Relaxed surfaces of BiFeO3 (R3c)

Miller indices refer to the conventional cell with roughly a = 5.6 Å, c = 13.9 Å. A slab's termination, or an adsorbate's site, needn't be the most stable one. Unless it was free, the lattice is the bulk crystal's, which may come from another functional.

A (02-21) slab (8 Bi, 8 Fe and 24 O atoms), relaxed in r2SCAN+U with the first 16 atoms held:
40
Lattice="5.5867 0 0 -2.7933 9.4106 0 0 0 23.5424" pbc="T T F"
O 3.926 3.998 8.16
Fe 0 3.021 8.528
O 1.504 1.548 8.717
O 2.421 6.175 9.168
Bi 0 6.848 9.194
O 4.454 1.438 9.352
Fe 2.793 0.461 9.719
O -1.504 8.399 9.909
O 0.372 3.615 10.36
Bi 2.793 4.288 10.385
O 1.132 8.289 10.544
Fe 2.793 7.312 10.911
O -1.289 5.839 11.101
O 2.421 1.055 11.552
Bi 0 1.728 11.577
O 1.661 5.729 11.735
O 3.342 4.412 5.687
Bi -0.055 5.003 5.716
O 1.712 0.032 5.925
O 1.424 6.762 6.173
Fe 0.025 8.084 6.34
O -0.459 1.989 6.749
Bi 3.015 2.554 6.764
O -1.147 6.559 6.797
Fe 2.701 5.668 7.217
O 1.084 4.301 7.406
Bi 0.238 0.124 7.651
O 0.426 8.701 8.063
Fe 0.02 4.783 12.263
O 4.082 3.269 12.383
O 3.164 7.923 12.744
Bi 0.058 8.561 12.737
O 1.178 3.173 12.874
Fe 2.719 2.136 13.174
O 4.289 0.714 13.543
O -0.457 5.902 13.759
Bi 3.055 6.056 14.016
O 1.744 0.629 14.065
Fe -2.66 9.162 14.329
O 2.842 7.663 15.355

A (02-21) slab with OH added as an adsorbate (8 Bi, 8 Fe, 1 H and 25 O atoms, net moment 3 μB), relaxed in r2SCAN+U with the first 12 atoms held:
42
Lattice="5.5867 0 0 -2.7933 9.4106 0 0 0 23.5424" pbc="T T F"
O 2.842 7.663 5.687
Fe -2.66 9.162 6.713
O 1.744 0.629 6.978
Bi 3.055 6.056 7.026
O -0.457 5.902 7.283
O 4.289 0.714 7.499
Fe 2.719 2.136 7.869
O 1.178 3.173 8.169
O 3.164 7.923 8.298
Bi 0.058 8.561 8.305
O 4.082 3.269 8.659
Fe 0.02 4.783 8.779
O 1.653 5.726 9.311
O 2.486 0.997 9.527
Bi -0.041 1.781 9.473
O -1.321 5.805 9.931
Fe 2.817 7.281 10.167
O 1.1 8.224 10.407
Bi 2.756 4.251 10.601
O 0.302 3.597 10.734
O -1.499 8.371 11.172
Fe 2.847 0.385 11.393
O 4.541 1.322 11.649
Bi 0.032 6.706 11.729
O 2.406 6.117 11.887
O 1.613 1.548 12.446
Fe -0.099 3.003 12.549
O 3.709 3.851 12.815
O 0.535 8.543 12.981
Bi 0.117 0.031 13.212
O 1.022 4.224 13.623
Fe 2.627 5.561 13.769
O -1.047 6.496 13.962
O 4.982 1.874 14.202
Bi 2.864 2.502 14.318
O 1.443 6.747 14.722
Fe -0.033 7.91 14.671
O -1.001 9.269 14.944
O 3.327 4.49 15.311
Bi -0.135 5.071 15.449
O -0.425 7.146 16.421
H -1.339 7.386 16.624

A (02-21) slab with OH added as an adsorbate (8 Bi, 8 Fe, 1 H and 25 O atoms, net moment 1 μB), relaxed in r2SCAN+U with the first 12 atoms held:
42
Lattice="5.5867 0 0 -2.7933 9.4106 0 0 0 23.5424" pbc="T T F"
O 2.842 7.663 5.687
Fe -2.66 9.162 6.713
O 1.744 0.629 6.978
Bi 3.055 6.056 7.026
O -0.457 5.902 7.283
O 4.289 0.714 7.499
Fe 2.719 2.136 7.869
O 1.178 3.173 8.169
O 3.164 7.923 8.298
Bi 0.058 8.561 8.305
O 4.082 3.269 8.659
Fe 0.02 4.783 8.779
O 1.667 5.727 9.287
O 2.488 0.995 9.524
Bi -0.045 1.783 9.475
O -1.302 5.808 9.949
Fe 2.806 7.277 10.171
O 1.09 8.217 10.425
Bi 2.738 4.242 10.598
O 0.311 3.607 10.736
O -1.499 8.361 11.177
Fe 2.857 0.4 11.382
O 4.53 1.346 11.627
Bi -0.001 6.695 11.733
O 2.388 6.098 11.865
O 1.602 1.548 12.431
Fe -0.128 3 12.547
O 3.677 3.843 12.804
O 0.513 8.585 13.003
Bi 0.165 0.04 13.229
O 0.974 4.221 13.647
Fe 2.674 5.566 13.755
O -1.137 6.484 13.991
O 4.963 1.864 14.198
Bi 2.849 2.501 14.336
O 1.443 6.757 14.675
Fe 0.037 8 14.681
O -1.022 9.352 14.948
O 3.316 4.461 15.312
Bi -0.138 5.111 15.4
O -0.264 7.334 16.438
H -1.107 7.71 16.723

A (02-21) slab with O added as an adsorbate (8 Bi, 8 Fe and 25 O atoms), relaxed in r2SCAN+U with the first 12 atoms held:
41
Lattice="5.5867 0 0 -2.7933 9.4106 0 0 0 23.5424" pbc="T T F"
O 2.842 7.663 5.687
Fe -2.66 9.162 6.713
O 1.744 0.629 6.978
Bi 3.055 6.056 7.026
O -0.457 5.902 7.283
O 4.289 0.714 7.499
Fe 2.719 2.136 7.869
O 1.178 3.173 8.169
O 3.164 7.923 8.298
Bi 0.058 8.561 8.305
O 4.082 3.269 8.659
Fe 0.02 4.783 8.779
O 1.664 5.728 9.307
O 2.491 0.993 9.518
Bi -0.037 1.79 9.458
O -1.303 5.816 9.963
Fe 2.794 7.27 10.168
O 1.056 8.185 10.405
O 0.303 3.617 10.722
Bi 2.752 4.257 10.651
O -1.538 8.369 11.174
Fe 2.825 0.396 11.383
O 4.527 1.326 11.653
Bi -0.006 6.716 11.73
O 2.373 6.117 11.923
O 1.571 1.541 12.394
Fe -0.141 3.034 12.525
O 3.698 3.894 12.801
O 0.491 8.628 12.948
Bi 0.112 0.095 13.193
O 0.943 4.251 13.644
Fe 2.722 5.555 13.843
O 5.006 1.937 14.189
O -1.118 6.479 14.225
Bi 2.898 2.412 14.386
Fe 0.157 7.992 14.688
O 1.476 6.644 14.874
O 3.356 4.33 15.338
O -1.23 9.245 15.301
Bi -0.079 4.964 15.37
O 2.947 0.247 15.67

A (02-21) slab with O added as an adsorbate (8 Bi, 8 Fe and 25 O atoms), relaxed in r2SCAN+U with the first 12 atoms held:
41
Lattice="5.5867 0 0 -2.7933 9.4106 0 0 0 23.5424" pbc="T T F"
O 2.842 7.663 5.687
Fe -2.66 9.162 6.713
O 1.744 0.629 6.978
Bi 3.055 6.056 7.026
O -0.457 5.902 7.283
O 4.289 0.714 7.499
Fe 2.719 2.136 7.869
O 1.178 3.173 8.169
O 3.164 7.923 8.298
Bi 0.058 8.561 8.305
O 4.082 3.269 8.659
Fe 0.02 4.783 8.779
O 1.663 5.724 9.299
O 2.487 0.995 9.525
Bi -0.044 1.781 9.48
O -1.307 5.806 9.945
Fe 2.808 7.277 10.169
O 1.092 8.215 10.412
Bi 2.738 4.237 10.597
O 0.316 3.605 10.743
O -1.5 8.358 11.175
Fe 2.865 0.402 11.386
O 4.535 1.353 11.623
Bi 0.001 6.698 11.723
O 2.393 6.094 11.878
O 1.607 1.543 12.444
Fe -0.126 2.997 12.554
O 3.672 3.841 12.814
O 0.528 8.588 12.972
Bi 0.173 0.032 13.244
O 0.973 4.22 13.666
Fe 2.702 5.541 13.747
O -1.118 6.47 13.999
O 4.964 1.858 14.198
Bi 2.854 2.487 14.356
O 1.494 6.756 14.669
Fe 0.064 8.008 14.661
O -1.017 9.327 14.961
O 3.324 4.447 15.316
Bi -0.141 5.103 15.414
O 0.063 7.348 16.335

A (02-21) slab with O2H added as an adsorbate (8 Bi, 8 Fe, 1 H and 26 O atoms, net moment 3 μB), relaxed in r2SCAN+U with the first 12 atoms held:
43
Lattice="5.5867 0 0 -2.7933 9.4106 0 0 0 23.5424" pbc="T T F"
O 2.842 7.663 5.687
Fe -2.66 9.162 6.713
O 1.744 0.629 6.978
Bi 3.055 6.056 7.026
O -0.457 5.902 7.283
O 4.289 0.714 7.499
Fe 2.719 2.136 7.869
O 1.178 3.173 8.169
O 3.164 7.923 8.298
Bi 0.058 8.561 8.305
O 4.082 3.269 8.659
Fe 0.02 4.783 8.779
O 1.672 5.722 9.285
Bi -0.034 1.782 9.449
O 2.488 0.996 9.52
O -1.308 5.806 9.964
Fe 2.801 7.263 10.161
O 1.074 8.197 10.415
Bi 2.763 4.255 10.608
O 0.291 3.593 10.722
O -1.532 8.377 11.171
Fe 2.811 0.387 11.382
O 4.54 1.294 11.634
Bi 0.02 6.74 11.81
O 2.38 6.111 11.911
O 1.569 1.544 12.403
Fe -0.115 2.965 12.518
O 3.698 3.835 12.787
O 0.525 8.625 12.983
Bi 0.052 0.006 13.133
O 0.964 4.18 13.65
Fe 2.748 5.571 13.803
O -1.089 6.441 14.107
O 4.957 1.831 14.19
Bi 2.858 2.473 14.307
O 1.509 6.676 14.788
Fe 0.21 8.005 14.82
O 1.805 0.004 15.141
O 3.35 4.363 15.313
Bi -0.091 4.995 15.339
H -1.384 9.305 16.021
O -0.017 7.508 16.821
O -0.943 8.033 17.498

A (02-21) slab with O2H added as an adsorbate (8 Bi, 8 Fe, 1 H and 26 O atoms, net moment 1 μB), relaxed in r2SCAN+U with the first 12 atoms held:
43
Lattice="5.5867 0 0 -2.7933 9.4106 0 0 0 23.5424" pbc="T T F"
O 2.842 7.663 5.687
Fe -2.66 9.162 6.713
O 1.744 0.629 6.978
Bi 3.055 6.056 7.026
O -0.457 5.902 7.283
O 4.289 0.714 7.499
Fe 2.719 2.136 7.869
O 1.178 3.173 8.169
O 3.164 7.923 8.298
Bi 0.058 8.561 8.305
O 4.082 3.269 8.659
Fe 0.02 4.783 8.779
O 1.657 5.731 9.296
O 2.494 0.996 9.527
Bi -0.041 1.785 9.471
O -1.313 5.81 9.945
Fe 2.809 7.282 10.177
O 1.081 8.21 10.416
Bi 2.739 4.25 10.605
O 0.302 3.607 10.73
O -1.506 8.366 11.192
Fe 2.87 0.386 11.381
O 4.554 1.323 11.65
Bi 0.008 6.684 11.733
O 2.378 6.106 11.877
O 1.623 1.553 12.426
Fe -0.138 3.017 12.541
O 3.681 3.854 12.792
O 0.541 8.548 12.977
Bi 0.186 0.066 13.247
O 0.962 4.239 13.633
Fe 2.669 5.584 13.781
O -1.137 6.495 14.018
O 4.97 1.885 14.207
Bi 2.844 2.483 14.324
O 1.438 6.755 14.729
Fe 0.035 8.004 14.667
O 1.923 0.07 14.932
O 3.314 4.463 15.308
Bi -0.14 5.074 15.398
O -0.582 7.278 16.367
O 0.327 7.707 17.388
H -0.198 8.416 17.786

A (02-21) slab with O2H added as an adsorbate (8 Bi, 8 Fe, 1 H and 26 O atoms, net moment 3 μB), relaxed in r2SCAN+U with the first 12 atoms held:
43
Lattice="5.5867 0 0 -2.7933 9.4106 0 0 0 23.5424" pbc="T T F"
O 2.842 7.663 5.687
Fe -2.66 9.162 6.713
O 1.744 0.629 6.978
Bi 3.055 6.056 7.026
O -0.457 5.902 7.283
O 4.289 0.714 7.499
Fe 2.719 2.136 7.869
O 1.178 3.173 8.169
O 3.164 7.923 8.298
Bi 0.058 8.561 8.305
O 4.082 3.269 8.659
Fe 0.02 4.783 8.779
O 1.655 5.726 9.3
O 2.489 0.997 9.531
Bi -0.034 1.782 9.466
O -1.326 5.805 9.933
Fe 2.814 7.281 10.169
O 1.083 8.211 10.401
Bi 2.763 4.254 10.595
O 0.289 3.594 10.73
O -1.52 8.379 11.19
Fe 2.842 0.375 11.397
O 4.558 1.295 11.667
Bi 0.038 6.707 11.754
O 2.394 6.115 11.889
O 1.615 1.558 12.438
Fe -0.11 3.006 12.542
O 3.697 3.848 12.791
O 0.561 8.54 12.962
Bi 0.105 0.041 13.208
O 0.981 4.24 13.633
Fe 2.633 5.571 13.778
O -1.058 6.523 14.012
O 4.976 1.881 14.206
Bi 2.863 2.478 14.31
O 1.42 6.735 14.722
Fe -0.039 7.947 14.687
O -0.86 9.396 14.948
O 3.338 4.475 15.285
Bi -0.114 5.061 15.43
O -0.593 7.223 16.355
O 0.343 7.567 17.396
H -0.175 8.234 17.867

A (02-21) slab with O2H added as an adsorbate (8 Bi, 8 Fe, 1 H and 26 O atoms, net moment 3 μB), relaxed in r2SCAN+U with the first 12 atoms held:
43
Lattice="5.5867 0 0 -2.7933 9.4106 0 0 0 23.5424" pbc="T T F"
O 2.842 7.663 5.687
Fe -2.66 9.162 6.713
O 1.744 0.629 6.978
Bi 3.055 6.056 7.026
O -0.457 5.902 7.283
O 4.289 0.714 7.499
Fe 2.719 2.136 7.869
O 1.178 3.173 8.169
O 3.164 7.923 8.298
Bi 0.058 8.561 8.305
O 4.082 3.269 8.659
Fe 0.02 4.783 8.779
O 1.67 5.732 9.296
O 2.484 0.989 9.517
Bi -0.051 1.78 9.478
O -1.291 5.81 9.953
Fe 2.829 7.282 10.175
O 1.104 8.214 10.448
Bi 2.75 4.248 10.596
O 0.318 3.612 10.724
O -1.477 8.36 11.152
Fe 2.835 0.406 11.383
O 4.471 1.396 11.608
Bi 0.035 6.721 11.733
O 2.403 6.112 11.882
O 1.557 1.547 12.409
Fe -0.143 2.974 12.508
O 3.687 3.868 12.796
O 0.457 8.584 13.039
Bi 0.174 0.04 13.299
O 0.972 4.186 13.636
Fe 2.668 5.568 13.771
O -1.11 6.53 14.104
O 4.964 1.869 14.199
Bi 2.853 2.5 14.311
O 1.375 6.668 14.667
Fe -0.075 7.996 14.682
O 1.706 0.026 14.913
O 3.345 4.45 15.287
Bi -0.047 5.048 15.372
O -0.429 7.421 16.432
O 0.565 8.323 16.929
H 0.003 9.095 17.116

A (02-21) slab with O2H added as an adsorbate (8 Bi, 8 Fe, 1 H and 26 O atoms, net moment 1 μB), relaxed in r2SCAN+U with the first 12 atoms held:
43
Lattice="5.5867 0 0 -2.7933 9.4106 0 0 0 23.5424" pbc="T T F"
O 2.842 7.663 5.687
Fe -2.66 9.162 6.713
O 1.744 0.629 6.978
Bi 3.055 6.056 7.026
O -0.457 5.902 7.283
O 4.289 0.714 7.499
Fe 2.719 2.136 7.869
O 1.178 3.173 8.169
O 3.164 7.923 8.298
Bi 0.058 8.561 8.305
O 4.082 3.269 8.659
Fe 0.02 4.783 8.779
O 1.669 5.726 9.29
O 2.486 0.993 9.521
Bi -0.049 1.783 9.479
O -1.295 5.811 9.954
Fe 2.81 7.273 10.168
O 1.09 8.21 10.429
Bi 2.734 4.237 10.604
O 0.324 3.61 10.747
O -1.499 8.358 11.165
Fe 2.849 0.409 11.379
O 4.512 1.366 11.609
Bi 0.004 6.703 11.722
O 2.386 6.088 11.876
O 1.582 1.541 12.433
Fe -0.138 2.985 12.549
O 3.662 3.83 12.808
O 0.487 8.612 12.998
Bi 0.171 0.025 13.24
O 0.953 4.202 13.686
Fe 2.683 5.557 13.767
O -1.143 6.477 14.038
O 4.957 1.844 14.196
Bi 2.849 2.488 14.347
O 1.44 6.751 14.655
Fe 0.056 7.995 14.666
O -1.097 9.299 14.982
O 3.328 4.426 15.306
Bi -0.138 5.099 15.408
O -0.083 7.455 16.468
H -1.513 8.641 16.544
O -1.262 7.88 17.13

A (02-21) slab with O2H added as an adsorbate (8 Bi, 8 Fe, 1 H and 26 O atoms, net moment 1 μB), relaxed in r2SCAN+U with the first 12 atoms held:
43
Lattice="5.5867 0 0 -2.7933 9.4106 0 0 0 23.5424" pbc="T T F"
O 2.842 7.663 5.687
Fe -2.66 9.162 6.713
O 1.744 0.629 6.978
Bi 3.055 6.056 7.026
O -0.457 5.902 7.283
O 4.289 0.714 7.499
Fe 2.719 2.136 7.869
O 1.178 3.173 8.169
O 3.164 7.923 8.298
Bi 0.058 8.561 8.305
O 4.082 3.269 8.659
Fe 0.02 4.783 8.779
O 1.668 5.727 9.291
O 2.487 0.994 9.521
Bi -0.048 1.784 9.478
O -1.296 5.809 9.953
Fe 2.806 7.272 10.169
O 1.089 8.211 10.427
Bi 2.733 4.237 10.607
O 0.319 3.61 10.743
O -1.499 8.356 11.166
Fe 2.852 0.407 11.38
O 4.519 1.359 11.615
Bi -0.003 6.699 11.723
O 2.388 6.09 11.874
O 1.588 1.543 12.431
Fe -0.137 2.991 12.549
O 3.665 3.832 12.803
O 0.496 8.609 12.996
Bi 0.167 0.03 13.236
O 0.956 4.211 13.676
Fe 2.68 5.562 13.769
O -1.141 6.477 14.03
O 4.959 1.85 14.198
Bi 2.849 2.491 14.345
O 1.446 6.754 14.67
Fe 0.053 7.992 14.663
O -1.076 9.314 14.98
O 3.327 4.432 15.306
Bi -0.139 5.094 15.409
O -0.126 7.424 16.458
H -1.549 8.615 16.543
O -1.342 7.809 17.08

A (02-21) slab (8 Bi, 8 Fe and 24 O atoms), relaxed in r2SCAN+U with the first 12 atoms held:
40
Lattice="5.5867 0 0 -2.7933 9.4106 0 0 0 23.5424" pbc="T T F"
O 2.842 7.663 5.687
Fe -2.66 9.162 6.713
O 1.744 0.629 6.978
Bi 3.055 6.056 7.026
O -0.457 5.902 7.283
O 4.289 0.714 7.499
Fe 2.719 2.136 7.869
O 1.178 3.173 8.169
O 3.164 7.923 8.298
Bi 0.058 8.561 8.305
O 4.082 3.269 8.659
Fe 0.02 4.783 8.779
O 1.638 5.726 9.365
O 2.49 0.983 9.517
Bi -0.058 1.781 9.48
O -1.312 5.807 9.937
Fe 2.837 7.282 10.173
O 1.109 8.203 10.387
Bi 2.728 4.243 10.651
O 0.344 3.611 10.765
O -1.476 8.344 11.147
Fe 2.885 0.4 11.389
O 4.479 1.441 11.587
Bi 0.038 6.711 11.651
O 2.411 6.091 11.954
O 1.589 1.523 12.479
Fe -0.174 2.947 12.525
O 3.665 3.835 12.864
O 0.521 8.589 12.901
Bi 0.297 0.028 13.432
O 0.934 4.189 13.712
Fe 2.689 5.568 13.855
O 4.976 1.84 14.24
O -1.132 6.47 14.192
Bi 2.857 2.446 14.376
Fe 0.071 7.965 14.595
O 1.448 6.692 14.895
O -1.023 9.347 15.076
O 3.337 4.38 15.366
Bi -0.106 4.971 15.393

A (02-21) slab with OH added as an adsorbate (8 Bi, 8 Fe, 1 H and 25 O atoms, net moment 1 μB), relaxed in r2SCAN+U with the first 13 atoms held:
42
Lattice="5.5867 0 0 -2.7933 9.4106 0 0 0 23.5424" pbc="T T F"
O 3.342 4.412 5.687
Bi -0.055 5.003 5.716
O 1.712 0.032 5.925
O 1.424 6.762 6.173
Fe 0.025 8.084 6.34
O -0.459 1.989 6.749
Bi 3.015 2.554 6.764
O -1.147 6.559 6.797
Fe 2.701 5.668 7.217
O 1.084 4.301 7.406
Bi 0.238 0.124 7.651
O 0.426 8.701 8.063
O 3.926 3.998 8.16
Fe 0.011 3.015 8.546
O 1.567 1.602 8.634
O 2.422 6.155 9.126
Bi 0.029 6.792 9.253
O 4.503 1.476 9.374
Fe 2.879 0.454 9.669
O -1.487 8.406 9.846
O 0.397 3.667 10.349
Bi 2.902 4.26 10.403
O 1.104 8.183 10.616
Fe 2.845 7.316 10.779
O -1.206 5.842 10.996
O 2.465 1.151 11.427
Bi 0.027 1.788 11.548
O 1.838 5.703 11.853
Fe 0.081 4.757 12.225
O 4.088 3.352 12.367
O 3.214 7.895 12.674
Bi 0.027 8.321 12.844
O 1.215 3.201 12.887
Fe 2.731 2.077 13.065
O 4.375 0.854 13.502
O -0.482 5.987 13.584
Bi 2.958 6.104 13.898
O 1.581 0.581 13.967
Fe 2.783 9.123 14.262
O 1.425 7.944 14.562
O -1.895 7.874 15.408
H -0.954 8.06 15.537

A (02-21) slab (8 Bi, 8 Fe and 24 O atoms), relaxed in r2SCAN+U with the first 13 atoms held:
40
Lattice="5.5867 0 0 -2.7933 9.4106 0 0 0 23.5424" pbc="T T F"
O 3.342 4.412 5.687
Bi -0.055 5.003 5.716
O 1.712 0.032 5.925
O 1.424 6.762 6.173
Fe 0.025 8.084 6.34
O -0.459 1.989 6.749
Bi 3.015 2.554 6.764
O -1.147 6.559 6.797
Fe 2.701 5.668 7.217
O 1.084 4.301 7.406
Bi 0.238 0.124 7.651
O 0.426 8.701 8.063
O 3.926 3.998 8.16
Fe 0.015 3.014 8.536
O 1.556 1.608 8.637
O 2.416 6.16 9.129
Bi 0.036 6.791 9.258
O 4.479 1.484 9.367
Fe 2.866 0.442 9.684
O -1.508 8.412 9.783
O 0.394 3.685 10.338
Bi 2.915 4.254 10.385
O 1.076 8.175 10.649
Fe 2.858 7.344 10.764
O -1.219 5.836 11.005
O 2.4 1.129 11.422
Bi 0.048 1.793 11.498
O 1.802 5.732 11.869
Fe 0.046 4.723 12.256
O 4.075 3.379 12.351
O -2.209 7.907 12.615
O 1.213 3.165 12.9
Bi 0.091 8.212 12.97
Fe 2.759 2.006 13.068
O 4.356 0.886 13.436
O -0.481 5.996 13.642
Bi 2.883 5.962 13.808
O 1.803 0.462 14.103
Fe -2.717 9.184 14.104
O 1.921 7.701 14.729

A (02-21) slab with O added as an adsorbate (8 Bi, 8 Fe and 25 O atoms), relaxed in r2SCAN+U with the first 13 atoms held:
41
Lattice="5.5867 0 0 -2.7933 9.4106 0 0 0 23.5424" pbc="T T F"
O 3.342 4.412 5.687
Bi -0.055 5.003 5.716
O 1.712 0.032 5.925
O 1.424 6.762 6.173
Fe 0.025 8.084 6.34
O -0.459 1.989 6.749
Bi 3.015 2.554 6.764
O -1.147 6.559 6.797
Fe 2.701 5.668 7.217
O 1.084 4.301 7.406
Bi 0.238 0.124 7.651
O 0.426 8.701 8.063
O 3.926 3.998 8.16
Fe 0 3.033 8.529
O 1.551 1.591 8.663
O 2.456 6.18 9.112
Bi 0.037 6.793 9.315
O 4.464 1.503 9.38
Fe 2.871 0.444 9.65
O -1.473 8.398 9.88
O 0.408 3.697 10.297
Bi 2.856 4.308 10.394
O 1.125 8.226 10.647
Fe 2.867 7.326 10.865
O -1.21 5.87 11.067
O 2.521 0.967 11.528
Bi -0.001 1.832 11.491
O 1.79 5.744 11.741
Fe 0.115 4.792 12.242
O 4.131 3.323 12.322
O 1.267 3.225 12.79
O 3.202 7.921 12.786
Bi 0.198 8.601 12.815
Fe 2.769 2.135 13.105
O 4.395 0.825 13.433
O -0.422 5.811 13.739
Bi 3.122 6.048 13.957
O 1.842 0.714 14.09
Fe -2.584 9.262 14.3
O 1.943 8.116 15.397
O -2.239 7.619 15.497

A (02-21) slab with O added as an adsorbate (8 Bi, 8 Fe and 25 O atoms), relaxed in r2SCAN+U with the first 13 atoms held:
41
Lattice="5.5867 0 0 -2.7933 9.4106 0 0 0 23.5424" pbc="T T F"
O 3.342 4.412 5.687
Bi -0.055 5.003 5.716
O 1.712 0.032 5.925
O 1.424 6.762 6.173
Fe 0.025 8.084 6.34
O -0.459 1.989 6.749
Bi 3.015 2.554 6.764
O -1.147 6.559 6.797
Fe 2.701 5.668 7.217
O 1.084 4.301 7.406
Bi 0.238 0.124 7.651
O 0.426 8.701 8.063
O 3.926 3.998 8.16
O 1.63 1.618 8.523
Fe 0.006 3.011 8.542
O 2.429 6.211 9.076
O 4.603 1.41 9.293
Bi 0.005 6.822 9.347
Fe 2.93 0.487 9.72
O -1.551 8.482 9.775
O 0.391 3.701 10.282
Bi 2.847 4.355 10.466
O 1.054 8.285 10.572
Fe 2.781 7.424 10.811
O -1.242 5.962 11.054
O 2.49 1.431 11.315
Bi 0.143 1.9 11.611
O 1.74 5.833 11.696
Fe 0.075 4.896 12.251
O 4.147 3.507 12.387
O 3.094 8.019 12.652
O 1.287 3.378 12.802
Fe 2.828 2.214 13.027
Bi 0.024 8.368 13.383
O 4.379 1.018 13.603
O -0.395 6.054 13.688
O 1.554 0.889 13.872
Bi 3.063 6.356 14.052
Fe -2.726 9.326 14.299
O 1.593 8.147 14.883
O -1.514 8.072 15.003

A (02-21) slab with O2H added as an adsorbate (8 Bi, 8 Fe, 1 H and 26 O atoms, net moment 1 μB), relaxed in r2SCAN+U with the first 13 atoms held:
43
Lattice="5.5867 0 0 -2.7933 9.4106 0 0 0 23.5424" pbc="T T F"
O 3.342 4.412 5.687
Bi -0.055 5.003 5.716
O 1.712 0.032 5.925
O 1.424 6.762 6.173
Fe 0.025 8.084 6.34
O -0.459 1.989 6.749
Bi 3.015 2.554 6.764
O -1.147 6.559 6.797
Fe 2.701 5.668 7.217
O 1.084 4.301 7.406
Bi 0.238 0.124 7.651
O 0.426 8.701 8.063
O 3.926 3.998 8.16
Fe -0.002 3.029 8.527
O 1.556 1.591 8.669
O 2.425 6.171 9.118
Bi -0.009 6.772 9.282
O 4.463 1.488 9.394
Fe 2.872 0.426 9.652
O -1.522 8.403 9.769
O 0.437 3.659 10.301
Bi 2.835 4.294 10.419
O 1.038 8.2 10.65
Fe 2.821 7.34 10.774
O -1.191 5.836 11.025
Bi 0.03 1.797 11.475
O 2.491 0.966 11.578
O 1.776 5.758 11.817
O 4.129 3.301 12.238
Fe 0.048 4.791 12.254
O -2.183 7.946 12.53
O 1.25 3.224 12.823
Bi 0.016 8.609 12.815
Fe 2.808 2.207 13.197
O 4.361 0.816 13.46
O -0.631 5.641 13.828
Bi 2.955 6.387 13.914
O 1.816 0.76 14.166
Fe 0.081 0.54 14.717
H -0.791 3.842 14.763
O 4.325 3.029 15.086
O 2.804 8.246 15.134
O -0.236 2.198 15.545

A (02-21) slab with O2H added as an adsorbate (8 Bi, 8 Fe, 1 H and 26 O atoms, net moment 3 μB), relaxed in r2SCAN+U with the first 13 atoms held:
43
Lattice="5.5867 0 0 -2.7933 9.4106 0 0 0 23.5424" pbc="T T F"
O 3.342 4.412 5.687
Bi -0.055 5.003 5.716
O 1.712 0.032 5.925
O 1.424 6.762 6.173
Fe 0.025 8.084 6.34
O -0.459 1.989 6.749
Bi 3.015 2.554 6.764
O -1.147 6.559 6.797
Fe 2.701 5.668 7.217
O 1.084 4.301 7.406
Bi 0.238 0.124 7.651
O 0.426 8.701 8.063
O 3.926 3.998 8.16
Fe 0.004 3.029 8.545
O 1.558 1.596 8.649
O 2.451 6.18 9.112
Bi 0.015 6.791 9.301
O 4.484 1.495 9.39
Fe 2.879 0.454 9.636
O -1.481 8.401 9.868
O 0.406 3.674 10.326
Bi 2.865 4.321 10.4
O 1.101 8.231 10.615
Fe 2.839 7.345 10.852
O -1.211 5.873 11.074
O 2.496 1.001 11.502
Bi -0.003 1.814 11.535
O 1.783 5.755 11.744
O 4.127 3.325 12.349
Fe 0.12 4.804 12.262
O 3.208 7.98 12.737
Bi 0.079 8.566 12.743
O 1.256 3.218 12.837
Fe 2.773 2.136 13.098
O 4.311 0.772 13.463
O -0.393 5.905 13.728
O 1.732 0.632 14.019
Bi 3.135 6.162 13.958
Fe -2.656 9.313 14.451
O 3.108 7.815 15.326
O -0.202 0.992 15.849
H 1.46 1.471 16.558
O 0.749 0.88 16.862

A (02-21) slab with O2H added as an adsorbate (8 Bi, 8 Fe, 1 H and 26 O atoms, net moment 1 μB), relaxed in r2SCAN+U with the first 13 atoms held:
43
Lattice="5.5867 0 0 -2.7933 9.4106 0 0 0 23.5424" pbc="T T F"
O 3.342 4.412 5.687
Bi -0.055 5.003 5.716
O 1.712 0.032 5.925
O 1.424 6.762 6.173
Fe 0.025 8.084 6.34
O -0.459 1.989 6.749
Bi 3.015 2.554 6.764
O -1.147 6.559 6.797
Fe 2.701 5.668 7.217
O 1.084 4.301 7.406
Bi 0.238 0.124 7.651
O 0.426 8.701 8.063
O 3.926 3.998 8.16
Fe 0.001 3.027 8.539
O 1.547 1.593 8.664
O 2.444 6.177 9.111
Bi 0.018 6.776 9.284
O 4.454 1.503 9.395
Fe 2.866 0.439 9.647
O -1.493 8.397 9.821
O 0.41 3.687 10.311
Bi 2.867 4.314 10.399
O 1.078 8.209 10.643
Fe 2.852 7.347 10.831
O -1.204 5.867 11.05
O 2.468 0.947 11.542
Bi 0.006 1.825 11.514
O 1.788 5.772 11.752
O 4.137 3.33 12.335
Fe 0.117 4.808 12.264
O -2.249 7.997 12.673
O 1.275 3.21 12.814
Bi 0.072 8.504 12.766
Fe 2.796 2.109 13.089
O 4.355 0.827 13.479
O -0.389 5.94 13.706
Bi 3.083 6.118 13.926
O 1.848 0.683 14.168
Fe -2.681 9.327 14.423
O 2.708 7.707 15.233
H 1.88 1.126 15.574
O 0.169 1.054 16.237
O 1.415 1.399 16.481

A (02-21) slab with O2H added as an adsorbate (8 Bi, 8 Fe, 1 H and 26 O atoms, net moment 1 μB), relaxed in r2SCAN+U with the first 13 atoms held:
43
Lattice="5.5867 0 0 -2.7933 9.4106 0 0 0 23.5424" pbc="T T F"
O 3.342 4.412 5.687
Bi -0.055 5.003 5.716
O 1.712 0.032 5.925
O 1.424 6.762 6.173
Fe 0.025 8.084 6.34
O -0.459 1.989 6.749
Bi 3.015 2.554 6.764
O -1.147 6.559 6.797
Fe 2.701 5.668 7.217
O 1.084 4.301 7.406
Bi 0.238 0.124 7.651
O 0.426 8.701 8.063
O 3.926 3.998 8.16
Fe 0.002 3.025 8.544
O 1.546 1.593 8.666
O 2.438 6.174 9.111
Bi 0.018 6.772 9.273
O 4.45 1.501 9.394
Fe 2.864 0.436 9.652
O -1.5 8.395 9.802
O 0.414 3.69 10.314
Bi 2.873 4.308 10.398
O 1.068 8.194 10.644
Fe 2.852 7.346 10.82
O -1.201 5.864 11.034
O 2.461 0.937 11.545
Bi 0.01 1.821 11.524
O 1.803 5.768 11.769
O 4.132 3.336 12.325
Fe 0.115 4.804 12.258
O -2.222 7.996 12.655
O 1.271 3.198 12.819
Bi 0.057 8.473 12.774
Fe 2.801 2.097 13.084
O 4.366 0.855 13.479
O -0.393 5.956 13.684
Bi 3.065 6.108 13.907
O 1.855 0.662 14.181
Fe -2.698 9.343 14.437
O 2.62 7.704 15.185
H 1.895 1.092 15.541
O 0.198 1.033 16.252
O 1.45 1.37 16.478
